Relaxed structures from a DFT study of one added water molecule (whole or as two hydroxyls) in amorphous In2O3

They can include metastable forms and reference structures, such as a clean host or a free molecule. Learned potentials proposed many of the starting structures, and made any amorphous part.

A periodic cell (H2In72O109), relaxed in r2SCAN:
183
Lattice="13.4489 0 0 0 13.4489 0 0 0 13.4489" pbc="T T T"
O 9.117 3.945 0.229
In 4.988 10.241 0.247
In 2.387 7.668 0.3
In 2.219 12.594 0.269
In 13.269 10.459 0.39
O 9.559 0.57 0.538
O 6.702 2.063 0.467
O 4.006 6.394 0.469
In 10.653 8.336 0.863
O 12.081 1.655 0.972
O 3.416 0.632 1.147
O 7.056 7.503 1.113
In 8.359 12.004 1.086
In 7.949 5.501 1.193
O 3.503 11.31 1.192
In 11.549 13.071 1.243
In 10.159 2.535 1.314
O 1.344 9.19 1.308
O 6.895 10.498 1.313
O 1.031 6.374 1.396
O 0.414 12.348 1.399
O 6.332 13.139 1.444
In 2.194 2.218 1.593
O 3.514 3.865 1.727
In 12.689 5.037 1.651
O 4.253 8.816 1.651
O 12.205 9.482 1.948
O 10.234 11.58 1.938
O 11.615 6.774 2.024
H 5.816 12.561 2.027
O 0.684 3.615 2.225
In 5.075 6.998 2.157
In 7.205 1.444 2.424
O 6.178 5.112 2.523
In 7.527 9.027 2.62
O 9.564 8.655 2.739
In 2.818 9.981 2.71
O 11.314 3.7 2.777
In 13.436 7.906 2.779
O 8.813 2.593 2.919
In 2.007 5.163 2.923
O 8.287 13.074 3.084
In 12.782 2.24 3.222
O 8.872 5.615 3.177
H 9.232 13.225 3.233
O 1.336 1.238 3.319
O 11.935 0.258 3.404
In 4.772 3.813 3.43
In 10.989 10.235 3.438
In 0.538 12.747 3.508
O 5.611 1.971 3.625
O 3.565 6.378 3.592
O 0.224 5.933 3.837
In 10.422 6.926 3.846
O 6.403 7.654 3.852
O 2.126 11.541 4.045
O 1.417 8.757 4.059
In 9.803 3.785 4.371
In 7.073 5.757 4.375
O 11.871 8.393 4.447
O 12.753 11.229 4.375
O 2.903 3.686 4.452
O 3.941 9.631 4.512
O 7.357 10.116 4.479
O 5.522 12.572 4.73
O 9.885 11.229 4.927
In 7.611 12.207 4.968
O 13.361 3.031 5.145
In 2.905 7.68 5.164
In 1.827 1.98 5.273
O 5.51 4.569 5.342
O 10.974 5.387 5.347
In 5.718 9.075 5.42
In 3.719 11.809 5.435
In 11.519 12.656 5.357
In 5.551 1.066 5.497
In 0.862 10.188 5.536
O 7.658 0.768 5.606
O 10.446 2.194 5.623
O 0.11 0.194 5.733
O 8.226 4.633 5.736
In 13.236 5.233 5.716
O 9.518 7.706 5.723
O 3.382 0.61 6.041
In 8.818 9.673 6.079
In 3.532 4.682 6.298
O 1.96 6.022 6.33
O 4.704 7.397 6.266
In 11.535 8.284 6.534
In 12.144 2.305 6.819
O 2.05 8.778 6.826
O 2.079 11.417 6.84
O 12.739 9.942 6.878
O 4.815 10.642 6.885
O 7.902 11.416 6.934
In 9.109 1.26 7.03
In 9.409 5.891 7.025
O 2.357 3.014 7.094
O 7.14 8.708 7.103
O 10.625 13.044 7.138
In 6.624 4.039 7.171
O 12.925 6.859 7.17
O 5.498 2.2 7.269
In 1.016 13.086 7.539
O 12.894 4.145 7.558
O 10.19 10.004 7.824
O 4.754 5.008 7.991
In 5.711 7.154 8.031
In 3.645 1.573 8.142
O 7.455 5.887 8.102
In 1.375 7.288 8.125
In 3.271 9.911 8.147
O 8.065 2.86 8.183
In 6.488 10.506 8.203
O 0.042 1.486 8.262
O 10.523 7.333 8.279
O 10.772 1.837 8.466
O 10.275 4.665 8.474
In 9.334 11.954 8.515
O 8.189 0.207 8.652
In 0.997 3.396 8.794
In 12.024 5.706 8.798
In 12.236 10.332 8.815
O 2.426 0.071 9.028
O 5.226 8.998 9.024
O 13.165 12.176 9.056
In 6.79 1.571 9.347
O 0.842 5.636 9.304
In 9.322 8.679 9.364
O 2.817 8.136 9.505
O 5.834 11.805 9.649
In 11.945 0.575 9.659
O 2.935 2.983 9.654
In 9.659 3.071 9.69
O 0.155 8.903 9.652
O 8.196 10.45 9.729
O 4.896 1.027 9.793
O 2.738 10.989 9.928
In 4.389 4.514 10.035
In 7.426 5.624 10.236
O 5.446 6.451 10.201
O 6.322 3.742 10.318
O 11.005 9.517 10.387
O 10.464 12.54 10.352
In 4.127 12.628 10.408
O 8.227 7.507 10.714
In 1.12 12.517 10.669
O 0.507 3.45 10.928
O 11.86 6.072 10.911
In 4.715 8.246 10.879
In 1.83 9.345 10.996
O 8.118 1.743 11.052
O 8.963 4.496 11.069
O 13.339 0.642 11.19
In 12.459 8.016 11.18
O 10.924 2.02 11.283
In 6.938 11.274 11.301
In 1.062 5.418 11.376
In 2.493 2.199 11.56
O 3.1 4.912 11.657
O 2.706 0.004 11.805
In 9.55 0.459 11.847
O 1.02 7.417 11.999
In 10.438 10.821 11.958
O 6.204 9.386 12.075
O 1.125 11.012 12.21
In 7.427 3.246 12.339
O 3.46 8.985 12.332
O 5.28 12.261 12.346
In 12.784 2.332 12.437
In 10.451 5.194 12.359
O 8.543 12.066 12.371
O 4.368 2.537 12.469
In 7.867 8.138 12.696
O 12.02 9.027 12.846
O 6.538 5.018 12.999
O 11.832 11.896 12.988
O 1.284 2.154 13.212
O 12.129 4.317 13.206
O 9.286 9.557 13.184
In 4.459 4.488 13.316
In 5.12 0.744 13.395
O 9.455 6.722 13.402

A periodic cell (H2In72O109), relaxed in HSE06:
183
Lattice="13.4489 0 0 0 13.4489 0 0 0 13.4489" pbc="T T T"
O 9.094 3.945 0.229
In 2.352 7.644 0.291
In 5.025 10.21 0.269
In 2.239 12.536 0.254
In 13.28 10.437 0.4
O 9.57 0.574 0.522
O 6.712 2.035 0.455
O 3.945 6.366 0.528
O 12.08 1.645 0.947
In 10.677 8.319 0.864
O 3.371 0.628 1.098
O 7.059 7.504 1.1
In 8.371 12.014 1.092
In 7.937 5.506 1.192
O 3.538 11.287 1.179
In 11.556 13.074 1.234
In 10.174 2.548 1.293
O 1.375 9.184 1.308
O 6.937 10.491 1.308
O 1.001 6.375 1.426
O 0.44 12.326 1.394
O 6.329 13.141 1.458
In 2.166 2.212 1.577
In 12.681 5.027 1.642
O 3.506 3.835 1.744
O 4.308 8.826 1.683
O 11.617 6.759 2.047
O 12.22 9.467 1.962
O 10.238 11.609 1.956
H 5.821 12.57 2.047
O 0.673 3.618 2.24
In 5.061 6.99 2.169
In 7.219 1.451 2.414
O 6.16 5.118 2.534
In 7.533 9.017 2.622
O 9.569 8.654 2.724
In 2.836 9.972 2.71
O 11.321 3.682 2.778
In 13.433 7.889 2.811
O 8.836 2.579 2.905
In 2 5.161 2.932
O 8.272 13.063 3.095
In 12.784 2.237 3.239
O 8.86 5.617 3.172
H 9.218 13.186 3.24
O 1.332 1.241 3.321
O 11.964 0.255 3.399
In 4.767 3.806 3.437
In 10.996 10.229 3.43
In 0.549 12.74 3.498
O 5.644 1.987 3.629
O 3.544 6.385 3.595
In 10.409 6.932 3.845
O 6.412 7.652 3.848
O 0.247 5.931 3.878
O 2.138 11.539 4.029
O 1.417 8.761 4.066
In 9.799 3.789 4.359
In 7.065 5.756 4.366
O 11.864 8.382 4.448
O 12.766 11.228 4.38
O 2.909 3.684 4.468
O 3.941 9.629 4.518
O 7.357 10.116 4.479
O 5.499 12.575 4.751
O 9.912 11.192 4.931
In 7.577 12.2 4.975
O 13.355 3.015 5.162
In 2.907 7.683 5.168
In 1.826 1.986 5.274
O 5.504 4.582 5.337
O 10.96 5.395 5.335
In 5.718 9.078 5.412
In 3.704 11.805 5.441
In 11.531 12.639 5.354
In 5.543 1.069 5.489
In 0.857 10.185 5.539
O 7.64 0.746 5.621
O 10.426 2.237 5.649
O 0.099 0.177 5.748
O 8.22 4.655 5.728
In 13.216 5.226 5.726
O 9.527 7.724 5.729
O 3.372 0.626 6.035
In 8.821 9.681 6.087
In 3.532 4.674 6.305
O 1.986 6.029 6.346
O 4.708 7.415 6.264
In 11.54 8.273 6.528
In 12.123 2.314 6.834
O 2.05 8.782 6.825
O 2.061 11.422 6.829
O 12.747 9.909 6.896
O 4.799 10.648 6.894
O 7.896 11.409 6.933
In 9.098 1.256 7.021
In 9.407 5.9 7.016
O 2.348 3.016 7.103
O 7.129 8.723 7.085
O 10.587 13.05 7.095
O 5.475 2.222 7.234
In 6.621 4.042 7.154
O 12.92 6.85 7.176
In 1 13.087 7.546
O 12.886 4.147 7.564
O 10.194 10.031 7.853
O 4.761 5.004 7.986
In 5.718 7.161 8.016
In 3.639 1.579 8.13
O 7.451 5.891 8.088
In 1.388 7.28 8.102
In 3.264 9.915 8.143
O 8.049 2.86 8.177
In 6.481 10.502 8.199
O 0.019 1.491 8.266
O 10.51 7.349 8.269
O 10.758 1.828 8.472
O 10.27 4.679 8.466
In 9.328 11.963 8.509
O 8.186 0.21 8.648
In 0.988 3.384 8.793
In 12.013 5.715 8.8
In 12.245 10.325 8.824
O 2.415 0.082 9.014
O 5.228 8.988 9.016
O 13.155 12.178 9.067
In 6.801 1.574 9.348
O 0.842 5.649 9.282
In 9.348 8.699 9.39
O 2.807 8.155 9.488
In 11.938 0.593 9.681
O 4.909 1.012 9.742
O 2.933 2.984 9.667
In 9.653 3.082 9.673
O 0.156 8.928 9.696
O 8.193 10.455 9.728
O 5.817 11.77 9.66
O 2.739 11 9.921
In 4.417 4.509 10.019
In 7.44 5.637 10.21
O 5.466 6.463 10.182
O 6.334 3.759 10.327
O 11.02 9.533 10.414
In 4.13 12.636 10.401
O 10.45 12.563 10.363
O 8.236 7.513 10.719
In 1.114 12.521 10.666
O 0.488 3.489 10.903
O 11.8 6.105 10.89
In 4.728 8.249 10.864
In 1.849 9.353 10.992
O 8.11 1.756 11.053
O 8.956 4.499 11.057
O 13.342 0.651 11.194
In 12.476 8.005 11.192
O 10.921 2.019 11.27
In 1.15 5.416 11.321
In 6.933 11.28 11.302
In 2.517 2.176 11.56
O 3.163 4.945 11.634
In 9.532 0.475 11.843
O 2.694 13.446 11.794
O 1.04 7.377 11.987
In 10.429 10.85 11.951
O 6.212 9.393 12.083
O 1.14 11.016 12.213
In 7.414 3.251 12.344
In 10.429 5.203 12.349
O 3.465 8.941 12.319
O 5.29 12.302 12.326
In 12.786 2.358 12.421
O 8.538 12.066 12.376
O 4.367 2.533 12.482
In 7.891 8.15 12.699
O 12.082 8.96 12.883
O 6.508 4.987 13.043
O 11.835 11.852 13.016
O 1.293 2.282 13.183
O 12.06 4.296 13.228
O 9.335 9.536 13.159
In 4.441 4.483 13.333
In 5.116 0.74 13.411
O 9.457 6.718 13.409

A periodic cell (H2In72O109), relaxed in r2SCAN:
183
Lattice="13.4489 0 0 0 13.4489 0 0 0 13.4489" pbc="T T T"
In 5.134 0.662 0.088
O 9.058 3.906 0.22
In 2.158 12.481 0.199
In 2.325 7.653 0.263
In 5.034 10.261 0.255
In 13.25 10.439 0.399
O 9.725 0.578 0.508
O 3.983 6.454 0.494
O 6.868 1.69 0.578
O 3.183 0.705 0.877
O 12.229 1.702 0.917
In 10.663 8.335 0.869
O 7.052 7.508 1.101
In 8.576 11.956 1.096
In 7.947 5.491 1.205
O 6.96 10.564 1.242
O 3.52 11.357 1.239
In 11.659 13.121 1.196
In 10.24 2.56 1.263
O 1.4 9.224 1.289
O 0.999 6.401 1.409
O 0.401 12.336 1.407
In 2.078 2.3 1.474
In 12.664 5.069 1.621
O 3.496 3.869 1.737
O 4.407 8.922 1.747
O 10.408 11.601 1.945
H 4.529 12.374 1.897
O 12.239 9.455 1.966
O 5.3 13.017 1.988
O 11.594 6.786 2.053
O 0.668 3.676 2.219
In 5.077 7.028 2.177
H 6.105 12.564 2.326
O 6.156 5.125 2.539
In 7.32 1.436 2.642
In 7.497 9.063 2.593
O 9.555 8.701 2.723
In 2.834 9.968 2.737
O 11.341 3.729 2.76
In 13.431 7.899 2.818
O 7.769 12.888 2.788
O 8.898 2.653 2.893
In 1.998 5.194 2.946
In 12.805 2.291 3.242
O 8.863 5.638 3.18
O 1.362 1.295 3.271
O 11.991 0.32 3.369
In 4.756 3.819 3.446
In 11.029 10.246 3.453
In 0.571 12.795 3.518
O 3.546 6.431 3.59
O 5.635 2.012 3.685
O 0.233 5.969 3.866
In 10.389 6.972 3.854
O 6.406 7.666 3.859
O 2.149 11.57 4.034
O 1.413 8.79 4.065
In 9.832 3.827 4.36
In 7.067 5.77 4.386
O 12.75 11.29 4.399
O 2.89 3.732 4.468
O 11.864 8.42 4.469
O 7.349 10.113 4.458
O 3.928 9.649 4.556
In 7.688 12.228 4.814
O 9.85 11.277 4.868
O 5.554 12.544 4.912
O 13.378 3.078 5.151
In 2.905 7.71 5.186
In 11.451 12.766 5.242
In 1.832 2.002 5.266
O 10.973 5.427 5.345
O 7.73 0.828 5.42
O 5.499 4.589 5.36
In 5.725 9.099 5.425
In 5.581 1.052 5.535
In 0.842 10.217 5.541
In 3.709 11.827 5.473
O 10.472 2.216 5.592
O 0.158 0.271 5.689
O 8.229 4.647 5.737
In 13.233 5.268 5.737
O 9.499 7.738 5.723
O 3.377 0.65 6.051
In 8.811 9.714 6.063
In 3.52 4.717 6.31
O 1.956 6.058 6.33
O 4.709 7.426 6.291
In 11.516 8.29 6.557
In 12.143 2.326 6.816
O 2.042 8.804 6.837
O 2.057 11.436 6.84
O 12.753 9.918 6.9
O 4.796 10.651 6.926
O 7.9 11.465 6.882
In 9.092 1.292 6.974
In 9.409 5.908 7.028
O 2.359 3.045 7.119
O 7.145 8.75 7.113
O 10.6 13.082 7.055
In 6.619 4.061 7.178
O 12.911 6.871 7.204
O 5.524 2.177 7.317
In 1.001 13.118 7.506
O 12.892 4.164 7.552
O 10.188 10.036 7.811
O 4.751 5.026 7.992
In 5.739 7.208 8.048
In 3.625 1.602 8.149
O 7.452 5.908 8.105
In 1.371 7.32 8.129
O 8.066 2.88 8.17
In 3.274 9.911 8.159
In 6.501 10.571 8.19
O 0.03 1.49 8.259
O 10.501 7.346 8.279
O 10.758 1.834 8.437
O 10.28 4.675 8.462
In 9.332 11.999 8.463
O 8.147 0.239 8.581
In 0.968 3.401 8.805
In 12.038 5.685 8.836
In 12.229 10.36 8.812
O 2.429 0.069 8.995
O 13.155 12.208 9.042
O 5.266 9.047 9.061
In 6.764 1.595 9.348
O 0.895 5.681 9.296
In 9.312 8.697 9.357
O 2.844 8.165 9.512
In 11.949 0.619 9.675
O 2.884 3.004 9.716
In 9.662 3.082 9.666
O 0.175 8.957 9.679
O 8.212 10.482 9.724
O 5.897 11.879 9.673
O 4.844 1.081 9.86
O 2.751 11.004 9.936
In 4.384 4.56 10.014
In 7.428 5.607 10.236
O 5.46 6.474 10.213
O 6.294 3.744 10.298
O 10.459 12.563 10.311
O 11.012 9.521 10.378
In 4.151 12.617 10.387
In 1.126 12.539 10.618
O 0.086 3.645 10.736
O 8.234 7.503 10.719
O 11.756 6.133 10.9
In 4.732 8.273 10.895
In 1.847 9.356 11.003
O 8.043 1.699 11.089
O 8.926 4.454 11.063
O 13.371 0.669 11.21
O 10.911 2.016 11.237
In 12.469 8.017 11.167
In 6.978 11.281 11.324
In 1.09 5.351 11.363
In 2.808 2.096 11.595
O 3.141 4.925 11.665
In 9.554 0.481 11.838
O 2.726 13.411 11.763
In 10.456 10.848 11.915
O 1.033 7.375 11.969
O 6.227 9.394 12.072
O 1.144 11.042 12.221
In 10.39 5.197 12.329
In 12.825 2.419 12.353
In 7.316 3.122 12.427
O 3.467 9.007 12.358
O 8.589 12.082 12.382
O 5.316 12.232 12.423
O 4.628 2.536 12.551
In 7.894 8.156 12.699
O 12.053 8.987 12.86
O 11.875 11.88 12.947
O 1.41 2.688 12.981
O 6.506 4.919 13.076
O 12.017 4.306 13.235
O 9.326 9.578 13.176
In 4.424 4.533 13.356
O 9.44 6.72 13.419

A periodic cell (H2In72O109), relaxed in HSE06:
183
Lattice="13.4489 0 0 0 13.4489 0 0 0 13.4489" pbc="T T T"
In 5.111 0.665 0.088
O 9.042 3.902 0.22
In 2.161 12.466 0.195
In 2.293 7.632 0.252
In 5.066 10.264 0.268
In 13.263 10.418 0.406
O 9.725 0.579 0.492
O 3.938 6.436 0.532
O 6.836 1.695 0.581
O 3.159 0.697 0.866
O 12.207 1.689 0.899
In 10.685 8.319 0.867
O 7.062 7.506 1.088
In 8.579 11.988 1.111
In 7.94 5.498 1.201
O 7.006 10.558 1.231
O 3.53 11.343 1.218
In 11.666 13.114 1.192
In 10.244 2.564 1.254
O 1.43 9.218 1.284
O 0.974 6.403 1.435
O 0.407 12.323 1.409
In 2.071 2.295 1.481
In 12.656 5.061 1.611
O 3.492 3.85 1.748
O 4.467 8.947 1.772
H 4.531 12.367 1.892
O 12.25 9.449 1.98
O 10.4 11.629 1.967
O 5.281 13.023 1.982
O 11.597 6.774 2.073
O 0.662 3.68 2.224
In 5.063 7.032 2.179
H 6.099 12.611 2.337
O 6.137 5.136 2.547
In 7.322 1.459 2.625
In 7.5 9.059 2.589
O 9.557 8.698 2.705
In 2.851 9.964 2.732
O 11.347 3.714 2.759
In 13.424 7.888 2.846
O 7.734 12.907 2.787
O 8.918 2.636 2.892
In 1.989 5.194 2.955
O 8.851 5.64 3.176
O 1.353 1.3 3.275
In 12.807 2.292 3.257
O 12.007 0.322 3.382
In 11.028 10.242 3.445
In 4.749 3.821 3.455
In 0.58 12.792 3.521
O 3.525 6.444 3.583
O 5.667 2.039 3.697
O 6.413 7.667 3.849
O 0.256 5.973 3.903
In 10.376 6.98 3.851
O 2.161 11.57 4.018
O 1.412 8.796 4.068
In 9.829 3.839 4.351
In 7.054 5.774 4.374
O 12.753 11.293 4.409
O 2.893 3.728 4.479
O 11.851 8.417 4.469
O 7.349 10.113 4.455
O 3.929 9.646 4.557
In 7.664 12.221 4.814
O 9.855 11.254 4.866
O 5.538 12.548 4.925
O 13.368 3.068 5.166
In 2.907 7.713 5.186
In 11.451 12.749 5.234
In 1.825 1.996 5.274
O 10.961 5.44 5.332
O 7.723 0.798 5.442
O 5.491 4.605 5.358
In 5.724 9.099 5.414
In 5.582 1.054 5.527
In 0.837 10.211 5.544
In 3.7 11.822 5.473
O 10.448 2.269 5.623
O 0.192 0.262 5.688
O 8.218 4.679 5.731
In 13.22 5.263 5.743
O 9.51 7.757 5.728
O 3.382 0.662 6.046
In 8.809 9.721 6.072
In 3.518 4.703 6.319
O 1.981 6.061 6.342
O 4.711 7.441 6.287
In 11.522 8.282 6.551
In 12.119 2.352 6.832
O 2.04 8.802 6.833
O 2.044 11.437 6.825
O 12.759 9.89 6.914
O 4.782 10.653 6.936
O 7.892 11.456 6.887
In 9.085 1.289 6.969
In 9.402 5.924 7.021
O 10.581 13.092 7.022
O 2.357 3.037 7.127
O 7.131 8.761 7.09
In 6.616 4.066 7.163
O 12.911 6.866 7.206
O 5.519 2.197 7.284
In 0.994 13.116 7.509
O 12.897 4.169 7.561
O 10.195 10.062 7.837
O 4.752 5.016 7.993
In 5.739 7.207 8.034
In 3.633 1.597 8.135
O 7.445 5.91 8.101
In 1.39 7.305 8.109
O 8.057 2.885 8.17
In 3.265 9.913 8.152
In 6.492 10.559 8.189
O 0.007 1.494 8.251
O 10.489 7.365 8.269
O 10.748 1.831 8.443
O 10.288 4.689 8.439
In 9.324 12.004 8.456
O 8.157 0.247 8.584
In 0.97 3.382 8.804
In 12.034 5.701 8.828
In 12.243 10.351 8.82
O 2.415 0.083 8.983
O 13.152 12.205 9.045
O 5.272 9.024 9.05
In 6.782 1.604 9.349
O 0.901 5.68 9.277
In 9.34 8.714 9.386
O 2.832 8.185 9.49
In 9.668 3.105 9.643
In 11.939 0.624 9.678
O 2.893 2.992 9.724
O 0.175 8.978 9.722
O 8.214 10.484 9.726
O 5.875 11.823 9.694
O 4.873 1.048 9.794
O 2.753 11.018 9.923
In 4.407 4.544 10.012
In 7.433 5.619 10.222
O 5.465 6.475 10.207
O 6.308 3.755 10.313
O 10.446 12.584 10.32
O 11.031 9.536 10.404
In 4.154 12.623 10.384
In 1.127 12.552 10.613
O 0.138 3.645 10.749
O 8.24 7.508 10.723
O 11.733 6.15 10.877
In 4.747 8.275 10.884
O 8.936 4.468 11.042
In 1.866 9.372 10.994
O 8.022 1.701 11.108
O 13.356 0.667 11.202
O 10.903 2.023 11.223
In 12.487 8.008 11.179
In 1.148 5.352 11.318
In 6.979 11.279 11.33
In 2.779 2.102 11.605
O 3.172 4.917 11.657
O 2.727 13.417 11.748
In 9.54 0.497 11.832
In 10.441 10.88 11.904
O 1.052 7.338 11.957
O 6.233 9.397 12.081
O 1.151 11.053 12.217
In 12.818 2.423 12.347
In 10.383 5.203 12.32
O 3.467 8.969 12.338
In 7.314 3.122 12.442
O 8.587 12.081 12.389
O 5.328 12.248 12.424
O 4.588 2.527 12.557
In 7.914 8.164 12.7
O 12.129 8.904 12.908
O 1.391 2.66 12.997
O 11.868 11.831 12.979
O 6.486 4.887 13.113
O 9.378 9.546 13.136
O 11.981 4.293 13.242
In 4.412 4.526 13.371
O 9.446 6.708 13.421
